Relaxed crystal structures

BaTe2 (I4/mcm), relaxed in optB88-vdW:
{"group": "I4/mcm", "cell": {"a": 7.22, "c": 8.965}, "sites": [["Ba", "4a", 0, 0, 0.25], ["Te", "8h", 0.1391, 0.6391, 0]]}
